Relaxed structures: Fd-3m C(111) on I-42d CuGaS2(101)

12 cells of C(111) on 2 of CuGaS2(101), with [2-31] along [11-1]; the film is strained by −1.5% and −4.0% in the plane and +0.3% along its normal. The learned potential PET-MAD placed the film on the substrate, for up to three pairs of terminations. DFT then relaxed up to 6 Å on each side of the interface, with the rest of the substrate held and the rest of the film rigid, and the same atoms of each slab alone.

The interface (C168Cu20Ga20H12S40), relaxed in r2SCAN+rVV10:
260
Lattice="-2.6528 5.8653 0 -7.9583 -5.8653 0 0 0 51.2" pbc="T T F"
S -9.284 -0.834 6.548
S -3.979 -0.834 6.548
S -6.692 -3.13 7.535
S -4.04 2.735 7.535
Ga -8.339 0.771 7.673
Ga -3.034 0.771 7.673
Ga -5.313 -1.472 8.227
Ga -2.661 4.394 8.227
S -6.557 0.371 8.956
S -1.252 0.371 8.956
Cu -7.859 -3.69 9.416
Cu -5.207 2.175 9.416
S -9.297 -1.992 10.058
S -3.992 -1.992 10.058
Cu -7.992 -0.219 10.639
Cu -2.686 -0.22 10.639
S -6.631 -4.296 11.25
S -3.979 1.569 11.25
Ga -5.306 -2.533 11.84
Ga -2.653 3.332 11.84
S -6.634 -0.767 12.431
S -1.329 -0.767 12.431
Ga -7.958 -4.866 13.023
Ga -5.306 0.999 13.023
S -6.632 2.767 13.616
S -1.326 2.767 13.616
Cu -7.958 -1.333 14.206
Cu -2.653 -1.333 14.206
S -9.282 0.433 14.797
S -3.977 0.433 14.797
Cu -5.306 -3.666 15.389
Cu -2.653 2.199 15.389
S -6.632 -1.901 15.978
S -3.979 3.964 15.978
Ga -5.306 -0.134 16.572
Ga -2.653 5.732 16.572
S -6.634 1.633 17.163
S -1.329 1.633 17.163
Ga -7.958 -2.466 17.755
Ga -5.306 3.399 17.755
S -9.285 -0.699 18.348
S -3.979 -0.699 18.348
Cu -7.958 1.066 18.938
Cu -2.653 1.066 18.938
S -6.629 -3.033 19.529
S -3.977 2.832 19.529
Cu -5.306 -1.267 20.12
Cu -2.653 4.599 20.12
S -6.632 0.499 20.71
S -1.326 0.499 20.71
Ga -7.958 -3.599 21.303
Ga -5.306 2.266 21.303
S -9.287 -1.833 21.895
S -3.982 -1.833 21.895
Ga -7.958 -0.067 22.486
Ga -2.653 -0.067 22.486
S -6.632 -4.165 23.08
S -3.979 1.701 23.08
Cu -5.306 -2.4 23.669
Cu -2.653 3.466 23.669
S -1.274 -0.58 24.211
S -6.643 -0.633 24.267
Cu -5.418 1.238 24.845
Cu -7.917 -4.691 24.905
S -1.318 2.913 25.44
S -4.095 -2.953 25.531
Ga -2.774 -1.221 25.808
Ga -7.96 -1.157 26.059
S -4.085 0.495 26.574
S -9.216 0.66 26.683
Ga -2.941 2.376 26.983
S -3.928 4.341 27.543
S -6.639 -1.772 27.89
Cu -7.728 -5.477 28.601
Ga -5.79 -3.89 28.57
S -6.135 1.548 28.77
S -1.544 2.017 28.764
Cu -4.954 -0.535 28.856
Cu -8.716 -1.654 29.103
Cu -5.347 3.745 29.103
C -7.763 -5.189 30.617
C -5.787 -3.714 30.63
C -4.051 0.192 30.619
C -6.229 1.237 30.638
C -1.996 1.685 30.604
C -3.769 -2.217 30.75
C -5.954 -1.236 30.729
C -1.829 -0.828 30.69
C -8.229 -0.326 30.676
C -2.204 4.125 30.746
C -7.989 -2.708 30.798
C -4.24 2.659 30.764
C -2.624 0.355 31.013
C -8.559 -4.039 31.139
C -6.58 -2.544 31.07
C -6.814 -0.111 31.064
C -9.026 0.846 31.125
C -4.822 1.353 31.131
C -2.829 2.825 31.075
C -3.06 5.252 31.079
C -4.581 -1.083 31.221
C -7.048 2.348 31.158
C -8.798 -1.586 31.291
C -5.038 3.781 31.288
C -8.58 -4.028 32.722
C -6.587 -2.545 32.742
C -6.81 -0.105 32.72
C -2.613 0.373 32.7
C -9.021 0.862 32.712
C -4.825 1.35 32.727
C -7.036 2.335 32.727
C -2.827 2.819 32.735
C -3.061 5.256 32.725
C -8.802 -1.581 32.792
C -4.593 -1.09 32.759
C -5.04 3.79 32.791
C -7.178 -3.857 33.228
C -5.188 -2.387 33.249
C -7.396 -1.404 33.247
C -5.412 0.055 33.244
C -1.215 0.539 33.221
C -7.623 1.035 33.231
C -3.42 1.514 33.22
C -3.197 -0.922 33.261
C -9.619 -0.432 33.252
C -5.635 2.49 33.259
C -1.431 2.981 33.258
C -3.636 3.961 33.254
C -7.178 -3.854 34.794
C -5.189 -2.388 34.794
C -7.399 -1.41 34.794
C -3.199 -0.921 34.794
C -9.61 -0.433 34.794
C -5.41 0.056 34.794
C -1.21 0.545 34.794
C -7.62 1.034 34.794
C -3.42 1.522 34.794
C -5.631 2.5 34.794
C -1.431 2.989 34.794
C -3.641 3.966 34.794
C -7.768 -5.155 35.311
C -5.778 -3.689 35.311
C -7.989 -2.711 35.311
C -3.789 -2.223 35.311
C -5.999 -1.245 35.311
C -1.799 -0.756 35.311
C -8.21 -0.267 35.311
C -4.01 0.221 35.311
C -6.22 1.199 35.311
C -2.02 1.688 35.311
C -4.231 2.665 35.311
C -2.241 4.132 35.311
C -7.768 -5.157 36.854
C -5.778 -3.691 36.854
C -7.989 -2.714 36.854
C -3.789 -2.225 36.854
C -5.999 -1.247 36.854
C -1.799 -0.759 36.854
C -8.21 -0.27 36.854
C -4.01 0.219 36.854
C -6.22 1.197 36.854
C -2.02 1.685 36.854
C -4.231 2.663 36.854
C -2.241 4.129 36.854
C -8.578 -4.015 37.371
C -6.589 -2.548 37.371
C -8.799 -1.571 37.371
C -4.599 -1.082 37.371
C -6.81 -0.105 37.371
C -2.61 0.384 37.371
C -9.02 0.873 37.371
C -4.82 1.362 37.371
C -7.031 2.339 37.371
C -2.831 2.828 37.371
C -5.041 3.806 37.371
C -3.052 5.272 37.371
C -8.578 -4.017 38.914
C -6.589 -2.551 38.914
C -8.799 -1.573 38.914
C -4.599 -1.084 38.914
C -6.81 -0.107 38.914
C -2.61 0.382 38.914
C -9.02 0.871 38.914
C -4.82 1.36 38.914
C -7.031 2.337 38.914
C -2.831 2.826 38.914
C -5.041 3.803 38.914
C -3.052 5.27 38.914
C -7.178 -3.852 39.432
C -5.189 -2.385 39.432
C -7.399 -1.408 39.432
C -3.199 -0.919 39.432
C -9.61 -0.43 39.432
C -5.41 0.058 39.432
C -1.21 0.547 39.432
C -7.62 1.036 39.432
C -3.42 1.525 39.432
C -5.631 2.502 39.432
C -1.431 2.991 39.432
C -3.641 3.969 39.432
C -7.177 -3.849 40.97
C -5.188 -2.383 40.97
C -7.398 -1.405 40.97
C -3.198 -0.916 40.97
C -9.609 -0.428 40.97
C -5.409 0.061 40.97
C -1.208 0.55 40.97
C -7.619 1.039 40.97
C -3.419 1.528 40.97
C -5.63 2.505 40.97
C -1.43 2.994 40.97
C -3.64 3.971 40.97
C -7.766 -5.149 41.487
C -5.777 -3.683 41.487
C -7.987 -2.705 41.487
C -3.787 -2.216 41.487
C -5.998 -1.239 41.487
C -1.798 -0.75 41.487
C -8.208 -0.261 41.487
C -4.008 0.228 41.487
C -6.219 1.205 41.487
C -2.018 1.694 41.487
C -4.229 2.671 41.487
C -2.24 4.138 41.487
C -7.766 -5.146 43.03
C -5.776 -3.68 43.03
C -7.987 -2.702 43.03
C -3.786 -2.214 43.03
C -5.997 -1.236 43.03
C -1.797 -0.747 43.03
C -8.208 -0.258 43.03
C -4.008 0.23 43.03
C -6.218 1.208 43.03
C -2.018 1.697 43.03
C -4.229 2.674 43.03
C -2.239 4.141 43.03
C -8.576 -4.001 43.52
C -6.586 -2.534 43.52
C -8.797 -1.557 43.52
C -4.596 -1.068 43.52
C -6.807 -0.091 43.52
C -2.607 0.398 43.52
C -9.018 0.887 43.52
C -4.817 1.376 43.52
C -7.028 2.353 43.52
C -2.828 2.842 43.52
C -5.038 3.82 43.52
C -3.049 5.286 43.52
H -8.572 -3.999 44.62
H -6.583 -2.533 44.62
H -8.794 -1.556 44.62
H -4.593 -1.067 44.62
H -6.804 -0.089 44.62
H -2.604 0.4 44.62
H -9.015 0.888 44.62
H -4.814 1.377 44.62
H -7.025 2.355 44.62
H -2.825 2.843 44.62
H -5.035 3.821 44.62
H -3.046 5.287 44.62

The strained slab of Fd-3m C(111) alone (C168H12), relaxed in r2SCAN+rVV10:
180
Lattice="-2.6528 5.8653 0 -7.9583 -5.8653 0 0 0 28" pbc="T T F"
C -9.332 -1.437 6.933
C -5.15 -0.92 6.94
C -1.012 -0.461 6.889
C -10.167 -0.278 6.907
C -1.812 0.724 6.931
C -1.214 1.986 6.929
C -1.962 3.163 6.929
C -5.753 -2.217 6.998
C -5.954 0.246 6.996
C -7.003 -4.906 7.205
C -5.027 -3.352 7.19
C -5.423 1.51 7.175
C -4.176 4.16 7.18
C -7.851 -3.752 7.594
C -3.29 3.039 7.581
C -7.063 -2.388 7.711
C -8.056 -1.254 7.718
C -3.86 -0.766 7.741
C -7.273 0.078 7.726
C -3.077 0.564 7.74
C -8.303 1.21 7.681
C -4.072 1.706 7.746
C -6.294 2.611 7.675
C -2.856 -1.892 7.773
C -8.326 -3.794 9.207
C -8.558 -1.309 9.244
C -2.7 3.086 9.233
C -6.465 -2.314 9.261
C -4.368 -0.819 9.251
C -6.678 0.129 9.267
C -2.478 0.62 9.271
C -8.751 1.17 9.296
C -4.553 1.643 9.301
C -6.752 2.562 9.285
C -4.928 4.057 9.323
C -2.85 5.514 9.378
C -9.192 -2.622 9.657
C -4.987 -2.14 9.689
C -9.397 -0.165 9.717
C -5.215 0.318 9.702
C -1.018 0.79 9.678
C -3.469 4.235 9.747
C -6.971 -3.605 9.812
C -7.203 -1.16 9.845
C -7.389 1.296 9.829
C -3.203 1.788 9.843
C -5.406 2.752 9.842
C -3.02 -0.659 9.862
C -6.976 -3.594 11.339
C -9.187 -2.617 11.339
C -4.987 -2.128 11.339
C -7.197 -1.15 11.339
C -2.997 -0.662 11.339
C -9.408 -0.173 11.339
C -5.208 0.316 11.339
C -1.008 0.805 11.339
C -7.418 1.293 11.339
C -3.218 1.782 11.339
C -5.429 2.76 11.339
C -3.439 4.226 11.339
C -7.566 -4.895 11.856
C -5.576 -3.429 11.856
C -7.787 -2.451 11.856
C -3.587 -1.963 11.856
C -5.797 -0.985 11.856
C -1.597 -0.496 11.856
C -8.008 -0.007 11.856
C -3.808 0.481 11.856
C -6.018 1.459 11.856
C -1.818 1.948 11.856
C -4.029 2.925 11.856
C -2.039 4.391 11.856
C -7.566 -4.898 13.399
C -5.576 -3.431 13.399
C -7.787 -2.454 13.399
C -3.587 -1.965 13.399
C -5.797 -0.987 13.399
C -1.597 -0.499 13.399
C -8.008 -0.01 13.399
C -3.808 0.479 13.399
C -6.018 1.456 13.399
C -1.818 1.945 13.399
C -4.029 2.923 13.399
C -2.039 4.389 13.399
C -8.376 -3.755 13.917
C -6.387 -2.289 13.917
C -8.597 -1.311 13.917
C -4.397 -0.822 13.917
C -6.608 0.155 13.917
C -2.408 0.644 13.917
C -8.818 1.133 13.917
C -4.618 1.622 13.917
C -6.829 2.599 13.917
C -2.629 3.088 13.917
C -4.839 4.066 13.917
C -2.85 5.532 13.917
C -8.376 -3.757 15.46
C -6.387 -2.291 15.46
C -8.597 -1.313 15.46
C -4.397 -0.825 15.46
C -6.608 0.153 15.46
C -2.408 0.642 15.46
C -8.818 1.131 15.46
C -4.618 1.619 15.46
C -6.829 2.597 15.46
C -2.629 3.086 15.46
C -4.839 4.063 15.46
C -2.85 5.53 15.46
C -6.976 -3.592 15.977
C -9.187 -2.614 15.977
C -4.987 -2.126 15.977
C -7.197 -1.148 15.977
C -2.997 -0.659 15.977
C -9.408 -0.17 15.977
C -5.208 0.318 15.977
C -1.008 0.807 15.977
C -7.418 1.296 15.977
C -3.218 1.785 15.977
C -5.429 2.762 15.977
C -3.439 4.229 15.977
C -6.975 -3.589 17.515
C -9.186 -2.612 17.515
C -4.986 -2.123 17.515
C -7.196 -1.145 17.515
C -2.996 -0.656 17.515
C -9.407 -0.168 17.515
C -5.207 0.321 17.515
C -1.006 0.81 17.515
C -7.417 1.299 17.515
C -3.217 1.787 17.515
C -5.428 2.765 17.515
C -3.438 4.231 17.515
C -7.564 -4.889 18.032
C -5.575 -3.423 18.032
C -7.785 -2.445 18.032
C -3.585 -1.956 18.032
C -5.796 -0.979 18.032
C -1.595 -0.49 18.032
C -8.006 -0.001 18.032
C -3.806 0.488 18.032
C -6.017 1.465 18.032
C -1.817 1.954 18.032
C -4.027 2.931 18.032
C -2.038 4.398 18.032
C -7.564 -4.886 19.576
C -5.574 -3.42 19.576
C -7.785 -2.442 19.576
C -3.584 -1.954 19.576
C -5.795 -0.976 19.576
C -1.595 -0.487 19.576
C -8.006 0.001 19.576
C -3.806 0.49 19.576
C -6.016 1.468 19.576
C -1.816 1.957 19.576
C -4.027 2.934 19.576
C -2.037 4.4 19.576
C -8.374 -3.741 20.065
C -6.384 -2.275 20.065
C -8.595 -1.297 20.065
C -4.394 -0.808 20.065
C -6.605 0.169 20.065
C -2.405 0.658 20.065
C -8.816 1.147 20.065
C -4.616 1.636 20.065
C -6.826 2.613 20.065
C -2.626 3.102 20.065
C -4.837 4.08 20.065
C -2.847 5.546 20.065
H -8.37 -3.74 21.166
H -6.381 -2.273 21.166
H -8.591 -1.296 21.166
H -4.391 -0.807 21.166
H -6.602 0.171 21.166
H -2.402 0.659 21.166
H -8.813 1.148 21.166
H -4.612 1.637 21.166
H -6.823 2.614 21.166
H -2.623 3.103 21.166
H -4.833 4.081 21.166
H -2.844 5.547 21.166

The interface (C168Cu20Ga20H12S40), relaxed in r2SCAN+rVV10:
260
Lattice="-2.6528 5.8653 0 -7.9583 -5.8653 0 0 0 51.2" pbc="T T F"
S -6.952 1.563 6.575
S -1.647 1.563 6.575
Cu -8.031 -5.598 7.129
Cu -5.378 0.267 7.129
Cu -8.263 -3.011 7.782
Cu -5.611 2.854 7.782
S -9.19 -0.915 8.081
S -3.884 -0.915 8.081
Ga -7.873 0.956 8.532
Ga -2.568 0.956 8.532
S -6.598 -3.18 9.238
S -3.945 2.685 9.238
Ga -5.313 -1.379 9.827
Ga -2.66 4.486 9.827
S -6.64 0.38 10.412
S -1.335 0.38 10.412
Cu -7.958 -3.727 10.989
Cu -5.305 2.138 10.989
S -9.282 -1.967 11.588
S -3.977 -1.967 11.588
Cu -7.958 -0.2 12.18
Cu -2.653 -0.2 12.18
S -6.632 -4.301 12.769
S -3.979 1.565 12.769
Ga -5.306 -2.533 13.363
Ga -2.653 3.332 13.363
S -6.634 -0.767 13.954
S -1.329 -0.767 13.954
Ga -7.958 -4.866 14.546
Ga -5.306 0.999 14.546
S -6.632 2.767 15.14
S -1.326 2.767 15.14
Cu -7.958 -1.333 15.729
Cu -2.653 -1.333 15.729
S -9.282 0.433 16.32
S -3.977 0.433 16.32
Cu -5.306 -3.666 16.912
Cu -2.653 2.199 16.912
S -6.632 -1.901 17.501
S -3.979 3.964 17.501
Ga -5.306 -0.134 18.095
Ga -2.653 5.732 18.095
S -6.634 1.633 18.686
S -1.329 1.633 18.686
Ga -7.958 -2.466 19.278
Ga -5.306 3.399 19.278
S -9.285 -0.699 19.871
S -3.979 -0.699 19.871
Cu -7.958 1.066 20.461
Cu -2.653 1.066 20.461
S -6.629 -3.033 21.052
S -3.977 2.832 21.052
Cu -5.306 -1.267 21.644
Cu -2.653 4.599 21.644
S -6.632 0.499 22.233
S -1.326 0.499 22.233
Ga -7.958 -3.599 22.827
Ga -5.306 2.266 22.827
S -9.287 -1.833 23.418
S -3.982 -1.833 23.418
Ga -7.95 -0.063 23.976
Ga -2.643 -0.083 24.02
S -6.574 -4.138 24.588
S -4.002 1.658 24.643
Cu -2.635 3.388 25.177
Cu -5.287 -2.326 25.263
S -1.36 -0.762 25.774
S -6.646 -0.522 25.753
Cu -8.077 -4.819 26.09
Cu -5.257 1.234 26.562
S -9.112 -2.998 26.84
S -4.108 -2.955 27.122
Ga -8.146 -1.063 27.432
Ga -2.773 -1.16 27.639
S -3.656 0.772 28.179
S -9.477 0.488 28.52
S -3.531 4.186 28.826
Ga -5.583 -3.405 28.931
S -6.482 -0.815 28.879
Ga -1.794 2.221 28.95
C -9.131 -2.291 30.591
C -7.071 -0.807 30.612
C -9.335 0.198 30.594
C -0.953 1.18 30.597
C -7.353 1.667 30.634
C -3.394 4.548 30.617
C -6.875 -3.234 30.655
C -3.126 2.144 30.726
C -4.905 -1.777 30.762
C -2.926 -0.293 30.751
C -5.134 0.678 30.782
C -5.359 3.117 30.818
C -8.524 -0.98 30.998
C -0.142 0.022 31.033
C -4.536 1.977 31.018
C -8.295 -3.404 31.106
C -4.098 -2.918 31.132
C -2.132 -1.446 31.138
C -4.332 -0.467 31.055
C -6.534 0.525 31.12
C -2.338 0.992 31.131
C -6.088 -4.38 31.151
C -6.299 -1.953 31.189
C -2.551 3.434 31.172
C -6.101 -4.396 32.703
C -8.304 -3.403 32.682
C -4.106 -2.913 32.739
C -6.324 -1.938 32.721
C -2.119 -1.437 32.736
C -8.525 -0.959 32.663
C -4.344 -0.464 32.737
C -0.126 0.021 32.668
C -6.551 0.509 32.707
C -2.337 0.995 32.718
C -4.547 1.984 32.747
C -2.554 3.454 32.708
C -7.501 -4.548 33.206
C -5.512 -3.086 33.223
C -7.724 -2.104 33.209
C -3.523 -1.611 33.223
C -9.925 -1.116 33.199
C -5.739 -0.634 33.221
C -1.523 -0.142 33.213
C -7.945 0.333 33.212
C -3.739 0.832 33.214
C -5.95 1.808 33.217
C -1.745 2.301 33.214
C -3.957 3.282 33.222
C -7.5 -4.547 34.765
C -5.511 -3.081 34.765
C -7.721 -2.103 34.765
C -3.521 -1.614 34.765
C -9.932 -1.125 34.765
C -5.732 -0.637 34.765
C -1.531 -0.148 34.765
C -7.942 0.341 34.765
C -3.742 0.83 34.765
C -5.953 1.807 34.765
C -1.753 2.296 34.765
C -3.963 3.274 34.765
C -6.911 -3.246 35.282
C -9.121 -2.268 35.282
C -4.921 -1.779 35.282
C -7.132 -0.802 35.282
C -2.932 -0.313 35.282
C -9.342 0.176 35.282
C -5.142 0.665 35.282
C -0.942 1.153 35.282
C -7.353 1.642 35.282
C -3.153 2.131 35.282
C -5.363 3.108 35.282
C -3.374 4.575 35.282
C -6.911 -3.243 36.825
C -9.121 -2.266 36.825
C -4.921 -1.777 36.825
C -7.132 -0.799 36.825
C -2.932 -0.311 36.825
C -9.342 0.178 36.825
C -5.142 0.667 36.825
C -0.942 1.156 36.825
C -7.353 1.644 36.825
C -3.153 2.133 36.825
C -5.363 3.111 36.825
C -3.374 4.577 36.825
C -6.1 -4.386 37.343
C -8.311 -3.409 37.343
C -4.111 -2.92 37.343
C -6.321 -1.942 37.343
C -2.121 -1.454 37.343
C -8.532 -0.965 37.343
C -4.332 -0.476 37.343
C -0.131 0.013 37.343
C -6.542 0.501 37.343
C -2.342 0.99 37.343
C -4.553 1.968 37.343
C -2.563 3.434 37.343
C -6.1 -4.384 38.886
C -8.311 -3.406 38.886
C -4.111 -2.917 38.886
C -6.321 -1.94 38.886
C -2.121 -1.451 38.886
C -8.532 -0.962 38.886
C -4.332 -0.474 38.886
C -0.131 0.015 38.886
C -6.542 0.504 38.886
C -2.342 0.993 38.886
C -4.553 1.97 38.886
C -2.563 3.437 38.886
C -7.5 -4.549 39.403
C -5.511 -3.083 39.403
C -7.721 -2.105 39.403
C -3.521 -1.617 39.403
C -9.932 -1.128 39.403
C -5.732 -0.639 39.403
C -1.532 -0.15 39.403
C -7.942 0.339 39.403
C -3.742 0.827 39.403
C -5.953 1.805 39.403
C -1.753 2.294 39.403
C -3.963 3.271 39.403
C -7.501 -4.552 40.941
C -5.512 -3.086 40.941
C -7.722 -2.108 40.941
C -3.522 -1.619 40.941
C -9.933 -1.131 40.941
C -5.733 -0.642 40.941
C -1.533 -0.153 40.941
C -7.943 0.336 40.941
C -3.743 0.825 40.941
C -5.954 1.802 40.941
C -1.754 2.291 40.941
C -3.964 3.268 40.941
C -6.912 -3.252 41.458
C -9.123 -2.274 41.458
C -4.923 -1.786 41.458
C -7.133 -0.808 41.458
C -2.933 -0.319 41.458
C -9.344 0.169 41.458
C -5.144 0.658 41.458
C -0.944 1.147 41.458
C -7.354 1.636 41.458
C -3.154 2.124 41.458
C -5.365 3.102 41.458
C -3.375 4.568 41.458
C -6.913 -3.255 43.002
C -9.123 -2.277 43.002
C -4.923 -1.788 43.002
C -7.134 -0.811 43.002
C -2.934 -0.322 43.002
C -9.345 0.167 43.002
C -5.144 0.656 43.002
C -0.944 1.144 43.002
C -7.355 1.633 43.002
C -3.155 2.122 43.002
C -5.365 3.099 43.002
C -3.376 4.566 43.002
C -6.103 -4.4 43.491
C -8.313 -3.423 43.491
C -4.113 -2.934 43.491
C -6.324 -1.956 43.491
C -2.124 -1.468 43.491
C -8.534 -0.979 43.491
C -4.334 -0.49 43.491
C -0.134 -0.001 43.491
C -6.545 0.488 43.491
C -2.345 0.976 43.491
C -4.555 1.954 43.491
C -2.566 3.42 43.491
H -6.106 -4.401 44.592
H -8.317 -3.424 44.592
H -4.116 -2.935 44.592
H -6.327 -1.957 44.592
H -2.127 -1.469 44.592
H -8.538 -0.98 44.592
H -4.337 -0.491 44.592
H -0.137 -0.002 44.592
H -6.548 0.486 44.592
H -2.348 0.975 44.592
H -4.559 1.953 44.592
H -2.569 3.419 44.592
